Relaxed crystal structures

La2SnO2 (I4/mmm), relaxed in r2SCAN+rVV10:
{"group": "I4/mmm", "cell": {"a": 3.994, "c": 14.782}, "sites": [["La", "4e", 0, 0, 0.3341], ["Sn", "2a", 0, 0, 0], ["O", "4d", 0, 0.5, 0.25]]}

TmCu2Ge2 (I4/mmm), relaxed in r2SCAN+rVV10:
{"group": "I4/mmm", "cell": {"a": 3.967, "c": 10.225}, "sites": [["Tm", "2a", 0, 0, 0], ["Cu", "4d", 0, 0.5, 0.25], ["Ge", "4e", 0, 0, 0.3821]]}

PrCu2Si2 (I4/mmm), relaxed in r2SCAN+rVV10:
{"group": "I4/mmm", "cell": {"a": 4.081, "c": 9.872}, "sites": [["Pr", "2a", 0, 0, 0], ["Cu", "4d", 0, 0.5, 0.25], ["Si", "4e", 0, 0, 0.3776]]}

NdNi2Si2 (I4/mmm), relaxed in r2SCAN+rVV10:
{"group": "I4/mmm", "cell": {"a": 4.024, "c": 9.555}, "sites": [["Nd", "2a", 0, 0, 0], ["Ni", "4d", 0, 0.5, 0.25], ["Si", "4e", 0, 0, 0.3683]]}

HoNi2Ge2 (I4/mmm), relaxed in r2SCAN+rVV10:
{"group": "I4/mmm", "cell": {"a": 4.009, "c": 9.668}, "sites": [["Ho", "2a", 0, 0, 0], ["Ni", "4d", 0, 0.5, 0.25], ["Ge", "4e", 0, 0, 0.3716]]}

HoCo2Si2 (I4/mmm), relaxed in r2SCAN+rVV10:
{"group": "I4/mmm", "cell": {"a": 3.827, "c": 9.653}, "sites": [["Ho", "2a", 0, 0, 0], ["Co", "4d", 0, 0.5, 0.25], ["Si", "4e", 0, 0, 0.3716]]}

SmCo2B2 (I4/mmm), relaxed in r2SCAN+rVV10:
{"group": "I4/mmm", "cell": {"a": 3.544, "c": 9.658}, "sites": [["Sm", "2a", 0, 0, 0], ["Co", "4d", 0, 0.5, 0.25], ["B", "4e", 0, 0, 0.3402]]}

ThFe2Si2 (I4/mmm), relaxed in r2SCAN+rVV10:
{"group": "I4/mmm", "cell": {"a": 4.061, "c": 9.665}, "sites": [["Th", "2a", 0, 0, 0], ["Fe", "4d", 0, 0.5, 0.25], ["Si", "4e", 0, 0, 0.3653]]}
